Relaxed structures from a DFT study of Si on Ir's site paired with one Ir vacancy in IrSi (Pnma)

They can include metastable forms and reference structures, such as a clean host or a free molecule. Learned potentials proposed many of the starting structures, and made any amorphous part.

A periodic cell (Ir46Si49), relaxed in r2SCAN:
95
Lattice="0 -9.7603 6.2696 0 9.7603 6.2696 -11.0834 0 -6.2696" pbc="T T T"
Si -10.078 0.857 -2.758
Si -10.086 4.054 -2.767
Si -9.93 -2.4 -2.385
Ir -8.322 -4.183 -1.876
Ir -8.355 -0.65 -1.861
Ir -8.307 2.446 -1.836
Ir -5.554 -0.8 -1.301
Ir -5.53 2.444 -1.272
Si -7.307 -2.437 -0.475
Si -7.273 -5.702 -0.36
Si -1.745 0.804 -0.428
Si -7.29 4.055 -0.374
Si -7.279 0.861 -0.34
Si -9.328 -7.268 0.367
Si -9.324 -4.091 0.385
Si -3.769 -0.81 0.364
Si -9.316 2.416 0.388
Si -3.771 2.435 0.406
Si -9.356 5.606 0.413
Si -9.288 -0.79 0.452
Si -0.032 -1.823 1.195
Ir -5.528 -5.663 1.319
Ir -5.436 -2.446 1.258
Ir -0.017 0.703 1.287
Ir -5.519 0.809 1.299
Ir -5.537 4.046 1.281
Ir -8.318 -8.827 1.84
Ir -8.306 -5.691 1.844
Ir -8.272 -2.479 1.833
Ir -8.31 4.006 1.849
Ir -2.78 4.071 1.843
Ir -8.707 7.371 1.807
Ir -2.481 -2.345 1.889
Ir -8.301 0.842 1.879
Ir -2.78 0.752 1.889
Si -1.055 -4.158 2.713
Si -6.508 -0.827 2.715
Si -1.03 2.434 2.712
Si -6.573 5.642 2.742
Si -6.584 9.002 2.717
Si -6.534 -7.27 2.774
Si -6.507 -4.033 2.756
Si -6.518 2.42 2.755
Si -1.279 -0.615 3.061
Si -4.546 -8.932 3.519
Si -10.034 -2.495 3.518
Si -4.411 -2.408 3.528
Si -10.083 4.032 3.483
Si -4.549 4.071 3.511
Si -4.586 7.316 3.521
Si -4.539 -5.671 3.567
Si -10.097 0.807 3.598
Si -4.491 0.778 3.601
Ir -2.777 -7.342 4.415
Ir -8.315 -4.163 4.407
Ir -2.755 -4.006 4.409
Ir -8.281 -0.766 4.395
Ir -2.77 2.446 4.413
Ir -8.313 2.491 4.416
Ir -2.782 5.654 4.394
Ir -2.764 8.961 4.393
Ir -0.001 -4.144 4.932
Ir -0.016 -7.272 5.005
Ir -5.541 -4.004 5.003
Ir -5.481 -0.883 4.971
Ir -5.532 2.474 4.991
Ir 0.001 2.454 4.974
Ir -5.541 5.677 4.989
Ir -0.005 5.681 5.005
Ir -11.061 -0.974 5.07
Ir -0.118 -0.674 5.079
Si -7.4 -2.479 5.817
Si -1.688 -2.409 5.812
Si -7.271 0.887 5.828
Si -1.795 7.283 5.794
Si -1.81 -5.696 5.874
Si -1.756 0.868 5.875
Si -1.776 4.068 5.878
Si -9.163 -0.644 6.59
Si -3.789 -4.059 6.67
Si -3.971 -0.818 6.735
Si -3.782 2.432 6.656
Si -3.75 5.685 6.696
Ir -0.015 -5.709 7.548
Ir -0.001 -2.454 7.546
Ir -5.569 0.892 7.543
Ir -0.016 4.024 7.54
Ir -5.741 -2.454 7.585
Ir -0.003 0.827 7.611
Ir -2.838 -2.381 8.043
Ir -2.792 0.76 8.05
Ir -2.782 4.011 8.128
Si -1.021 -4.074 8.984
Si -0.99 -0.835 9.006
Si -1.017 2.42 9.037

A periodic cell (Ir46Si49), relaxed in r2SCAN:
95
Lattice="0 -9.7603 6.2696 0 9.7603 6.2696 -11.0834 0 -6.2696" pbc="T T T"
Si -9.803 -2.24 -3.067
Si -10.053 0.808 -2.718
Si -10.062 4.06 -2.718
Ir -8.602 -3.969 -1.894
Ir -8.302 -0.873 -1.895
Ir -8.303 2.443 -1.848
Ir -11.067 -7.363 -1.276
Ir -11.066 -0.922 -1.292
Ir -5.563 -0.815 -1.304
Ir -11.067 2.423 -1.284
Ir -5.546 2.42 -1.287
Ir -11.081 5.684 -1.282
Si -11.05 -3.448 -1.201
Si -7.334 -5.702 -0.432
Si -7.312 -2.436 -0.37
Si -7.311 0.809 -0.411
Si -1.766 0.791 -0.394
Si -7.294 4.075 -0.406
Si -3.804 -0.765 0.336
Si -9.307 -7.319 0.387
Si -9.337 -0.822 0.422
Si -9.273 2.438 0.39
Si -3.791 2.43 0.368
Si -9.287 -4.102 0.471
Si -9.394 5.726 0.453
Ir -10.964 7.46 1.185
Ir -11.078 -5.705 1.26
Ir -5.542 -5.709 1.275
Ir -5.529 -2.427 1.296
Ir -5.552 0.821 1.267
Ir 0 0.828 1.29
Ir -11.067 0.861 1.259
Ir -11.081 3.989 1.332
Ir -5.542 4.129 1.261
Ir -8.305 0.792 1.849
Ir -2.775 0.821 1.831
Ir -8.312 -8.94 1.852
Ir -8.301 -5.733 1.871
Ir -8.318 -2.424 1.871
Ir -2.728 -2.276 1.856
Ir -2.767 3.972 1.857
Ir -8.328 4.127 1.856
Si -1.153 -4.026 2.379
Si -6.497 -4.071 2.744
Si -6.536 -0.797 2.745
Si -6.545 2.464 2.698
Si -6.672 5.725 2.737
Si -6.59 8.912 2.662
Si -6.533 -7.314 2.754
Si -1.005 -0.77 2.753
Si -0.996 2.428 2.761
Si -4.565 -8.966 3.509
Si -4.51 -5.744 3.522
Si -10.091 -2.459 3.527
Si -4.499 -2.383 3.549
Si -10.066 0.793 3.496
Si -4.548 0.865 3.49
Si -4.575 4.101 3.508
Si -10.027 3.976 3.553
Si -4.575 7.307 3.55
Ir -2.772 -7.38 4.416
Ir -2.764 -0.693 4.425
Ir -8.301 2.381 4.406
Ir -2.777 2.444 4.42
Ir -2.81 5.656 4.432
Ir -2.782 8.977 4.386
Ir -8.245 -4.004 4.491
Ir -2.374 -4.014 4.457
Ir -8.291 -0.864 4.484
Ir -5.342 -4.08 4.949
Ir -11.08 -0.798 4.923
Ir -5.555 2.47 4.946
Ir -5.514 -0.729 4.993
Ir -5.647 5.686 5.006
Si -7.109 -2.442 5.798
Si -1.795 7.345 5.814
Si -1.725 -5.78 5.85
Si -1.92 -2.269 5.944
Si -7.3 0.806 5.881
Si -1.755 0.867 5.898
Si -1.757 4.044 5.879
Si -3.809 2.433 6.624
Si -3.683 -4.106 6.716
Si -9.326 -0.758 6.659
Si -3.812 -0.739 6.708
Si -3.775 5.697 6.739
Ir -0.021 -2.599 7.464
Ir -5.55 0.852 7.543
Ir -5.601 -2.513 7.563
Ir -2.802 -2.395 8.139
Ir -2.769 0.866 8.118
Ir -2.76 3.952 8.14
Si -0.987 -0.819 8.937
Si -1.048 -4.121 9.016
Si -0.999 2.406 9.051

A periodic cell (Ir46Si49), relaxed in r2SCAN:
95
Lattice="0 -9.7603 6.2696 0 9.7603 6.2696 -11.0834 0 -6.2696" pbc="T T T"
Ir -11.077 0.823 -5.006
Si -10.077 0.791 -2.764
Si -10.105 4.068 -2.699
Si -9.759 -2.537 -2.447
Ir -8.275 -0.784 -1.889
Ir -8.312 2.417 -1.854
Ir -11.075 -0.862 -1.358
Ir -11.004 -4.067 -1.307
Ir -5.502 -0.73 -1.283
Ir -11.073 2.359 -1.28
Ir -5.545 2.435 -1.287
Si -7.183 -2.409 -0.47
Si -7.294 -5.701 -0.441
Si -7.29 0.829 -0.366
Si -1.718 0.87 -0.394
Si -7.281 4.058 -0.438
Si -9.289 5.528 0.292
Si -9.304 -7.298 0.383
Si -9.321 -0.791 0.367
Si -3.718 -0.766 0.449
Si -9.31 2.398 0.401
Si -3.799 2.47 0.377
Si -9.45 -4.045 0.477
Si -11.043 7.281 0.902
Ir -5.543 -5.732 1.288
Ir -5.399 -2.403 1.262
Ir -5.535 0.842 1.309
Ir -11.068 4 1.252
Ir -5.559 4.118 1.267
Ir -8.262 -2.431 1.75
Ir -8.307 -8.9 1.848
Ir -8.323 -5.649 1.764
Ir -2.45 -2.555 1.838
Ir -2.791 4.058 1.85
Ir -8.595 7.194 1.779
Ir -8.317 0.792 1.855
Ir -2.767 0.918 1.858
Ir -8.312 4.091 1.888
Si -6.563 -7.313 2.739
Si -6.493 -4.053 2.688
Si -6.512 -0.804 2.733
Si -1.068 -0.722 2.723
Si -6.565 2.459 2.726
Si -6.529 8.955 2.696
Si -1 -4.239 2.782
Si -0.993 2.446 2.765
Si -6.69 5.658 2.834
Si -4.546 -8.909 3.49
Si -4.547 -5.696 3.526
Si -10.03 -2.437 3.473
Si -4.457 -2.445 3.509
Si -4.544 0.807 3.549
Si -4.582 4.044 3.498
Si -10.107 0.782 3.614
Si -9.983 4.087 3.568
Si -4.592 7.305 3.59
Ir -8.322 -4.096 4.34
Ir -2.775 -7.304 4.408
Ir -2.741 -4.107 4.444
Ir -8.311 -0.822 4.398
Ir -2.773 -0.785 4.41
Ir -8.315 2.445 4.41
Ir -2.768 2.446 4.429
Ir -2.849 5.556 4.391
Ir -2.768 9.096 4.433
Ir 0.001 -7.237 5.011
Ir -5.538 -4.036 4.963
Ir -5.546 -0.875 5
Ir -5.541 2.445 4.966
Ir -5.691 5.635 5.036
Ir -0.037 5.83 5.047
Si -1.948 7.304 5.706
Si -7.336 -2.475 5.835
Si -1.79 -5.721 5.912
Si -1.819 -2.423 5.868
Si -7.294 0.821 5.852
Si -1.767 0.817 5.889
Si -1.725 4.03 5.864
Si -3.772 2.432 6.645
Si -3.795 -4.07 6.677
Si -3.815 -0.809 6.699
Si -9.252 -0.736 6.665
Si -3.793 5.633 6.656
Ir -0.035 -2.38 7.547
Ir -5.546 0.854 7.527
Ir -0.026 -5.688 7.594
Ir -5.669 -2.545 7.605
Ir -0.006 0.781 7.589
Ir -2.777 0.835 8.113
Ir -2.758 4.054 8.112
Ir -2.845 -2.443 8.155
Si -1.044 -4.048 8.996
Si -1.038 -0.804 9.047
Si -0.975 2.419 9.04
Ir -0.001 -0.996 11.361

A periodic cell (Ir46Si49), relaxed in r2SCAN:
95
Lattice="0 -9.7603 6.2696 0 9.7603 6.2696 -11.0834 0 -6.2696" pbc="T T T"
Si -10.066 0.789 -2.73
Si -10.068 4.105 -2.667
Si -10.185 -2.704 -2.578
Ir -8.378 -4.086 -1.915
Ir -8.325 -0.883 -1.879
Ir -8.312 2.394 -1.851
Ir -11.058 -7.257 -1.299
Ir -5.534 -0.803 -1.289
Ir -11.071 2.411 -1.265
Ir -5.543 2.445 -1.308
Si -7.3 -5.683 -0.395
Si -7.264 -2.466 -0.418
Si -7.318 0.759 -0.418
Si -1.75 0.881 -0.405
Si -7.309 4.019 -0.425
Si -9.393 -4.067 0.296
Si -9.302 -7.235 0.395
Si -9.34 -0.885 0.353
Si -3.759 -0.746 0.407
Si -9.317 2.353 0.4
Si -3.777 2.489 0.35
Si -9.228 5.572 0.407
Si -11.04 7.294 0.948
Ir -11.081 -2.511 1.23
Ir -5.536 -5.656 1.294
Ir -11.07 -5.626 1.267
Ir -5.438 -2.447 1.265
Ir -5.544 0.798 1.288
Ir -0.011 0.918 1.266
Ir -5.548 4.035 1.257
Ir -11.075 4.115 1.353
Ir -8.268 -2.492 1.838
Ir -2.546 -2.402 1.809
Ir -8.326 0.712 1.825
Ir -8.299 3.951 1.844
Ir -2.767 4.071 1.841
Ir -8.623 7.369 1.787
Ir -8.324 -8.869 1.856
Ir -8.307 -5.596 1.857
Ir -2.781 0.915 1.852
Si -6.553 -7.294 2.717
Si -6.525 -0.832 2.734
Si -1.068 -0.655 2.73
Si -6.541 2.399 2.737
Si -6.559 5.665 2.71
Si -6.578 8.966 2.732
Si -6.528 -4.049 2.752
Si -1.002 2.503 2.773
Si -0.98 -4.032 2.853
Si -4.561 -8.924 3.506
Si -4.553 -5.68 3.528
Si -10.033 -2.447 3.505
Si -4.493 -2.447 3.502
Si -10.103 0.788 3.543
Si -4.555 4.048 3.493
Si -4.569 7.312 3.54
Si -4.534 0.806 3.566
Si -10.002 4.065 3.563
Ir -2.761 -7.272 4.389
Ir -8.326 -4.065 4.435
Ir -2.745 -4.117 4.405
Ir -2.783 -0.869 4.408
Ir -8.324 -0.767 4.405
Ir -8.291 2.432 4.426
Ir -2.76 2.481 4.442
Ir -2.787 5.573 4.413
Ir -2.781 9.097 4.4
Ir -0.017 -0.9 4.909
Ir -5.564 -4.024 4.988
Ir -5.552 -0.872 4.99
Ir -5.526 2.465 4.989
Ir -5.555 5.664 4.982
Ir -0.014 5.852 5.116
Si -1.936 7.344 5.714
Si -1.749 -2.502 5.841
Si -1.693 -5.658 5.85
Si -7.38 -2.412 5.874
Si -7.276 0.835 5.868
Si -1.797 0.802 5.858
Si -1.72 4.055 5.913
Si -3.803 -4.09 6.649
Si -9.295 -0.656 6.636
Si -3.78 -0.852 6.675
Si -3.763 2.454 6.688
Si -3.753 5.678 6.664
Ir -0.02 0.714 7.547
Ir -5.55 0.812 7.545
Ir -5.656 -2.431 7.574
Ir -2.811 -2.501 8.146
Ir -2.787 0.79 8.095
Ir -2.759 4.093 8.113
Si -1.013 -4.069 9.048
Si -1.048 -0.853 8.997
Si -0.99 2.411 8.976
Ir -0.016 -0.936 11.332

A periodic cell (Ir46Si49), relaxed in r2SCAN:
95
Lattice="0 -9.7603 6.2696 0 9.7603 6.2696 -11.0834 0 -6.2696" pbc="T T T"
Si -10.095 0.837 -2.784
Si -10.113 4.06 -2.708
Si -9.923 -2.42 -2.49
Ir -8.299 -4.168 -1.885
Ir -8.314 -0.697 -1.894
Ir -8.319 2.412 -1.857
Ir -11.076 -7.178 -1.271
Ir -5.537 -0.803 -1.288
Ir -5.535 2.438 -1.282
Si -7.281 -2.44 -0.483
Si -7.282 -5.725 -0.368
Si -7.274 0.831 -0.37
Si -7.271 4.028 -0.427
Si -9.306 -7.246 0.387
Si -9.309 -4.063 0.383
Si -9.32 -0.799 0.369
Si -3.77 -0.783 0.435
Si -9.316 2.371 0.376
Si -3.792 2.417 0.448
Si -9.242 5.531 0.35
Si -11.039 7.234 0.914
Ir -5.387 0.792 1.238
Ir -5.529 -5.699 1.302
Ir -5.451 -2.423 1.274
Ir -11.076 0.764 1.347
Ir -0.068 0.865 1.258
Ir -5.553 4.024 1.276
Ir -8.34 -8.865 1.833
Ir -8.275 -2.417 1.809
Ir -2.536 -2.439 1.819
Ir -8.305 3.96 1.828
Ir -8.638 7.289 1.781
Ir -8.308 -5.659 1.853
Ir -8.264 0.784 1.857
Ir -2.79 4.038 1.851
Si -6.513 -4.044 2.726
Si -6.515 -0.806 2.733
Si -1.168 -0.609 2.682
Si -6.532 2.386 2.736
Si -1.063 2.459 2.699
Si -6.552 5.638 2.722
Si -6.557 8.977 2.73
Si -6.544 -7.293 2.756
Si -1.039 -4.189 2.764
Si -4.434 0.809 3.435
Si -4.571 -8.931 3.529
Si -10.013 -2.46 3.493
Si -4.477 -2.392 3.526
Si -4.558 3.985 3.516
Si -10.049 4.071 3.476
Si -4.55 -5.666 3.57
Si -10.111 0.802 3.629
Si -4.591 7.29 3.564
Ir -8.312 -4.125 4.391
Ir -2.776 -4.051 4.431
Ir -8.322 -0.753 4.407
Ir -2.786 -0.714 4.383
Ir -2.775 2.382 4.385
Ir -8.311 2.453 4.418
Ir -2.782 5.526 4.401
Ir -2.774 -7.337 4.495
Ir -2.777 9.086 4.481
Ir -0.002 -4.09 4.932
Ir -0.02 -0.756 4.935
Ir -5.546 -3.982 4.992
Ir -5.556 -0.76 4.985
Ir -5.538 2.354 4.978
Ir -0.011 2.38 5
Ir -5.536 5.609 4.986
Ir -0.005 5.803 5.068
Si -1.542 -8.918 5.747
Si -1.937 7.285 5.714
Si -7.36 -2.435 5.812
Si -1.803 -5.68 5.908
Si -1.79 -2.406 5.856
Si -7.311 0.847 5.881
Si -1.775 0.827 5.934
Si -1.736 4.006 5.872
Si -3.805 -4.057 6.692
Si -3.822 -0.788 6.69
Si -9.265 -0.706 6.655
Si -3.786 2.41 6.672
Si -3.775 5.645 6.67
Ir -0.017 -2.442 7.541
Ir 0 4.031 7.533
Ir -0.007 -5.633 7.57
Ir -5.699 -2.444 7.584
Ir -5.559 0.842 7.563
Ir -2.77 4.04 8.138
Ir -2.847 -2.411 8.158
Ir -2.778 0.81 8.155
Si -1.034 -4.05 9.019
Si -1.029 -0.844 9.045
Si -1.006 2.419 9.035
Ir 0.001 -1.024 11.372

A periodic cell (Ir46Si49), relaxed in r2SCAN:
95
Lattice="0 -9.7603 6.2696 0 9.7603 6.2696 -11.0834 0 -6.2696" pbc="T T T"
Ir -11.072 0.772 -4.91
Si -9.999 0.821 -2.699
Si -10.101 4.099 -2.719
Si -10.184 -2.17 -2.572
Ir -8.323 -3.99 -1.871
Ir -8.376 -0.789 -1.908
Ir -8.289 2.455 -1.837
Ir -11.069 -7.286 -1.259
Ir -5.553 -0.778 -1.28
Ir -11.056 2.383 -1.292
Ir -5.524 2.423 -1.274
Si -7.316 -5.633 -0.412
Si -7.261 -2.408 -0.41
Si -7.298 0.809 -0.389
Si -7.273 4.052 -0.395
Si -1.718 0.832 -0.349
Si -9.39 -0.807 0.302
Si -9.315 -7.227 0.406
Si -9.338 -3.988 0.36
Si -3.751 -0.791 0.401
Si -9.299 2.361 0.402
Si -3.761 2.433 0.425
Si -9.292 5.542 0.373
Si -11.038 7.35 0.954
Ir -11.079 -2.361 1.237
Ir -5.542 -5.672 1.295
Ir -5.435 -2.427 1.272
Ir -11.067 0.752 1.274
Ir -5.534 0.782 1.301
Ir -5.547 4.075 1.283
Ir -8.324 -5.586 1.832
Ir -2.544 -2.472 1.816
Ir -8.265 -2.381 1.845
Ir -2.785 4.095 1.833
Ir -8.62 7.277 1.795
Ir -8.296 -8.825 1.851
Ir -8.305 0.722 1.863
Ir -2.756 0.794 1.851
Ir -8.322 3.997 1.863
Si -6.539 -7.273 2.744
Si -1.065 -4.219 2.737
Si -6.522 -4.042 2.742
Si -6.551 2.421 2.723
Si -0.987 2.475 2.714
Si -6.576 5.681 2.74
Si -6.557 8.981 2.717
Si -6.525 -0.825 2.759
Si -0.978 -0.841 2.859
Si -4.553 -8.922 3.501
Si -10.031 -2.427 3.511
Si -4.49 -2.427 3.509
Si -4.552 0.806 3.536
Si -10.063 4.097 3.547
Si -4.559 4.05 3.512
Si -4.566 7.335 3.547
Si -4.532 -5.679 3.573
Si -10.066 0.781 3.609
Ir -2.758 -7.355 4.449
Ir -8.322 -4.106 4.412
Ir -2.781 -4.005 4.415
Ir -8.324 -0.81 4.442
Ir -2.743 -0.757 4.412
Ir -2.759 2.399 4.396
Ir -8.309 2.492 4.425
Ir -2.778 5.549 4.406
Ir -2.784 9.074 4.42
Ir -0.015 -3.974 4.917
Ir -5.549 -4.002 4.997
Ir -5.562 -0.851 4.995
Ir -5.541 2.443 4.968
Ir -5.532 5.69 4.988
Ir -0.014 5.823 5.069
Si -1.934 7.303 5.72
Si -1.747 -2.372 5.849
Si -1.795 -5.676 5.866
Si -7.377 -2.462 5.882
Si -1.691 0.785 5.857
Si -7.307 0.867 5.851
Si -1.747 4.005 5.872
Si -3.774 2.398 6.627
Si -3.776 -4.022 6.683
Si -3.801 -0.783 6.656
Si -9.226 -0.686 6.685
Si -3.756 5.633 6.684
Ir -5.545 0.853 7.533
Ir -0.008 3.968 7.542
Ir -0.018 -5.589 7.554
Ir -5.654 -2.443 7.581
Ir -2.764 0.816 8.117
Ir -2.778 3.971 8.129
Ir -2.808 -2.369 8.154
Si -1.046 -4.02 9.002
Si -1.01 -0.803 9.055
Si -0.999 2.383 9.05
Ir -0.012 -0.965 11.393

A periodic cell (Ir46Si49), relaxed in r2SCAN:
95
Lattice="0 -9.7603 6.2696 0 9.7603 6.2696 -11.0834 0 -6.2696" pbc="T T T"
Si -10.08 0.864 -2.792
Si -10.097 4.087 -2.677
Si -9.921 -2.465 -2.387
Ir -8.353 -4.22 -1.866
Ir -8.32 -0.677 -1.882
Ir -8.31 2.404 -1.857
Ir -11.081 -7.318 -1.3
Ir -5.54 -0.781 -1.287
Ir -11.081 -0.722 -1.341
Ir -5.528 2.42 -1.281
Ir -11.059 5.869 -1.203
Si -7.307 -2.429 -0.482
Si -7.27 0.838 -0.363
Si -1.773 0.824 -0.398
Si -7.267 4.007 -0.444
Si -7.275 -5.727 -0.344
Si -9.16 5.537 0.316
Si -9.315 -7.281 0.383
Si -9.286 -4.078 0.446
Si -9.32 -0.774 0.382
Si -3.751 -0.794 0.415
Si -9.327 2.402 0.362
Si -3.776 2.46 0.388
Ir -5.516 -5.675 1.295
Ir -11.082 -2.412 1.273
Ir -5.434 -2.42 1.252
Ir -5.525 0.795 1.314
Ir -0.013 0.87 1.265
Ir -5.565 4.003 1.27
Ir -8.307 -8.868 1.844
Ir -8.27 -2.39 1.828
Ir -8.303 0.829 1.841
Ir -8.316 3.96 1.836
Ir -2.789 4.138 1.776
Ir -8.704 7.283 1.802
Ir -8.298 -5.71 1.875
Ir -2.479 -2.515 1.886
Ir -2.78 0.868 1.852
Si -6.506 -4.039 2.711
Si -1.046 -0.708 2.712
Si -6.582 5.652 2.713
Si -6.571 9.014 2.736
Si -6.514 -7.285 2.752
Si -6.507 -0.834 2.751
Si -6.53 2.404 2.769
Si -1.017 2.473 2.76
Si -1.277 -4.249 3.055
Si -4.547 -8.936 3.507
Si -4.409 -2.457 3.523
Si -10.03 -2.372 3.513
Si -10.085 0.842 3.499
Si -10.078 4.038 3.506
Si -4.543 4.067 3.515
Si -4.586 7.339 3.515
Si -4.487 -5.643 3.597
Si -4.537 0.804 3.562
Ir -2.768 -7.311 4.41
Ir -8.279 -4.103 4.391
Ir -2.753 -0.858 4.405
Ir -8.313 -0.702 4.403
Ir -8.304 2.45 4.429
Ir -2.775 2.473 4.408
Ir -2.761 5.698 4.389
Ir -2.781 8.997 4.388
Ir -5.478 -3.982 4.966
Ir -5.54 -0.861 4.998
Ir -5.527 2.449 4.993
Ir -0.014 2.405 5
Ir -5.551 5.694 4.964
Ir -0.117 -4.189 5.074
Si -1.687 -2.456 5.808
Si -7.398 -2.387 5.811
Si -1.744 4.091 5.834
Si -1.79 7.372 5.792
Si -1.755 -5.732 5.871
Si -7.288 0.841 5.891
Si -1.807 0.83 5.871
Si -3.767 5.707 6.63
Si -3.968 -4.046 6.731
Si -3.789 -0.805 6.663
Si -9.353 -0.71 6.679
Si -3.768 2.458 6.672
Ir -0.013 0.844 7.545
Ir -5.534 0.851 7.546
Si -0.027 6.718 7.461
Ir -0.001 -5.693 7.607
Ir -5.74 -2.413 7.58
Ir -0.015 4.192 7.551
Ir -2.836 -2.48 8.037
Ir -2.777 0.821 8.109
Ir -2.777 4.143 8.153
Si -0.988 -4.03 9.002
Si -1.017 -0.792 8.98
Si -1.029 2.461 8.977
Ir -0.002 -0.788 11.269

A periodic cell (Ir46Si49), relaxed in r2SCAN:
95
Lattice="0 -9.7603 6.2696 0 9.7603 6.2696 -11.0834 0 -6.2696" pbc="T T T"
Ir -11.078 0.863 -5.016
Si -10.057 0.85 -2.777
Si -10.129 4.1 -2.678
Si -9.88 -2.444 -2.472
Ir -8.314 -4.21 -1.887
Ir -8.278 -0.7 -1.869
Ir -8.315 2.433 -1.845
Ir -11.079 -7.246 -1.292
Ir -11.067 -0.77 -1.337
Ir -5.487 -0.774 -1.265
Ir -5.52 2.405 -1.261
Si -7.299 -2.476 -0.486
Si -7.299 0.859 -0.355
Si -7.268 4.029 -0.406
Si -7.277 -5.722 -0.343
Si -9.327 -7.256 0.387
Si -9.334 -4.087 0.374
Si -9.278 -0.808 0.401
Si -9.333 2.393 0.377
Si -3.736 2.461 0.419
Si -9.259 5.549 0.364
Si -3.939 -0.825 0.474
Si -11.037 7.263 0.929
Ir -5.524 -5.727 1.327
Ir -5.449 -2.587 1.259
Ir -11.081 0.715 1.303
Ir -5.539 0.89 1.297
Ir -5.54 4.073 1.28
Ir -8.299 -8.854 1.848
Ir -8.271 -2.49 1.818
Ir -2.466 -2.338 1.799
Ir -2.764 0.736 1.76
Ir -8.317 3.981 1.84
Ir -8.64 7.327 1.772
Ir -8.322 -5.672 1.864
Ir -8.31 0.831 1.856
Ir -2.78 4.152 1.857
Si -1.115 -4.2 2.713
Si -6.514 -0.84 2.655
Si -1.011 2.494 2.716
Si -6.544 5.672 2.746
Si -6.538 8.999 2.734
Si -6.517 -7.327 2.785
Si -6.535 -4.11 2.769
Si -1.004 -0.673 2.768
Si -6.548 2.455 2.763
Si -10.012 -2.415 3.501
Si -4.495 -2.442 3.494
Si -4.543 0.813 3.516
Si -10.088 4.049 3.477
Si -4.539 4.056 3.514
Si -4.464 -8.977 3.571
Si -4.53 -5.7 3.583
Si -10.11 0.804 3.575
Si -4.553 7.336 3.589
Ir -2.748 -7.381 4.439
Ir -8.325 -4.13 4.413
Ir -2.784 -4.03 4.415
Ir -2.779 -0.794 4.407
Ir -8.345 -0.735 4.384
Ir -2.769 2.415 4.383
Ir -8.311 2.46 4.433
Ir -2.775 5.696 4.429
Ir -0.016 -4.098 4.918
Ir -5.556 -4.014 4.999
Ir -5.566 -0.84 4.952
Ir -0.012 2.37 4.985
Ir -5.531 2.45 4.983
Ir -5.534 5.637 4.999
Ir -0.008 5.883 5.078
Si -1.923 7.434 5.703
Si -1.7 -8.968 5.806
Si -7.373 -2.426 5.806
Si -1.748 4.04 5.839
Si -1.802 -5.685 5.878
Si -1.772 -2.406 5.867
Si -1.771 0.799 5.891
Si -7.281 0.853 5.866
Si -3.818 -0.806 6.648
Si -9.272 -0.665 6.636
Si -3.776 2.388 6.636
Si -3.815 -4.023 6.681
Si -3.707 5.632 6.719
Ir 0 -2.371 7.537
Ir -5.531 0.849 7.538
Ir -0.017 4.027 7.511
Ir -0.023 -5.611 7.574
Ir -5.695 -2.43 7.578
Ir -2.77 3.914 8.141
Ir -2.831 -2.371 8.168
Ir -2.763 0.748 8.168
Si -1.027 -3.989 9.016
Si -1 2.367 9.008
Si -1.107 -0.828 9.101
Ir -0.111 -0.932 11.36

A periodic cell (Ir46Si49), relaxed in r2SCAN:
95
Lattice="0 -9.7603 6.2696 0 9.7603 6.2696 -11.0834 0 -6.2696" pbc="T T T"
Ir -10.966 0.918 -5.057
Si -9.959 0.862 -2.869
Si -10.11 4.064 -2.672
Si -9.848 -2.398 -2.441
Ir -8.304 -4.196 -1.875
Ir -8.31 -0.623 -1.908
Ir -8.328 2.42 -1.881
Ir -11.082 -4.064 -1.331
Ir -11.079 -0.712 -1.331
Ir -5.55 -0.734 -1.282
Ir -5.551 2.442 -1.268
Si -7.279 -2.419 -0.497
Si -1.723 0.87 -0.413
Si -7.271 4.03 -0.397
Si -7.283 -5.702 -0.33
Si -7.293 0.862 -0.334
Si -9.332 -7.269 0.436
Si -9.302 -4.057 0.398
Si -9.308 -0.765 0.389
Si -3.764 -0.747 0.374
Si -9.335 2.388 0.397
Si -3.77 2.456 0.388
Si -9.238 5.573 0.365
Si -11.033 7.26 0.91
Ir -5.523 -5.726 1.302
Ir -5.418 -2.393 1.258
Ir -5.518 0.81 1.328
Ir -5.546 4.05 1.285
Ir -8.264 -2.393 1.827
Ir -2.448 -2.333 1.827
Ir -2.724 0.836 1.844
Ir -2.781 4.075 1.841
Ir -8.606 7.381 1.804
Ir -8.32 -5.686 1.866
Ir -8.312 0.822 1.897
Ir -8.314 3.991 1.856
Si -6.631 -7.334 2.707
Si -1.07 -4.161 2.74
Si -6.507 -4.049 2.702
Si -6.546 5.671 2.735
Si -6.623 9.019 2.696
Si -6.53 -0.819 2.756
Si -0.996 -0.628 2.768
Si -6.54 2.433 2.768
Si -1.004 2.484 2.759
Si -4.577 -8.901 3.494
Si -4.552 -5.705 3.53
Si -10.007 -2.444 3.504
Si -4.465 -2.449 3.492
Si -10.081 4.074 3.499
Si -4.543 4.073 3.507
Si -10.124 0.803 3.61
Si -4.545 0.805 3.578
Si -4.6 7.357 3.559
Ir -2.779 -7.307 4.41
Ir -8.312 -4.155 4.392
Ir -2.773 -4.062 4.415
Ir -2.768 -0.796 4.424
Ir -2.773 2.429 4.41
Ir -2.772 5.581 4.421
Ir -2.788 9.096 4.395
Ir -8.322 -0.737 4.478
Ir -8.311 2.458 4.502
Ir -0.003 -7.231 4.985
Ir -5.545 -4.053 4.976
Ir -5.544 -0.906 4.995
Ir -0.01 2.332 4.998
Ir -5.524 2.498 4.989
Ir -5.528 5.677 4.998
Ir 0 5.847 5.076
Si -1.93 7.345 5.711
Si -7.366 -2.458 5.821
Si -7.171 0.839 5.797
Si -1.787 -5.684 5.889
Si -1.767 -2.428 5.864
Si -1.788 0.82 5.904
Si -1.727 4.029 5.861
Si -3.764 2.434 6.647
Si -3.812 -4.052 6.685
Si -3.795 -0.825 6.675
Si -9.325 -0.623 6.711
Si -3.745 5.678 6.711
Ir -0.002 -2.422 7.544
Ir -5.626 0.849 7.536
Ir 0.001 4.067 7.526
Ir -0.014 -5.653 7.591
Ir -5.685 -2.413 7.583
Ir -0.014 0.768 7.596
Ir -2.809 0.811 8.103
Ir -2.763 4.005 8.12
Ir -2.834 -2.429 8.153
Si -1.026 -4.038 9.023
Si -1.026 -0.828 9.029
Si -0.994 2.424 9.013
Ir -0.01 -0.969 11.353
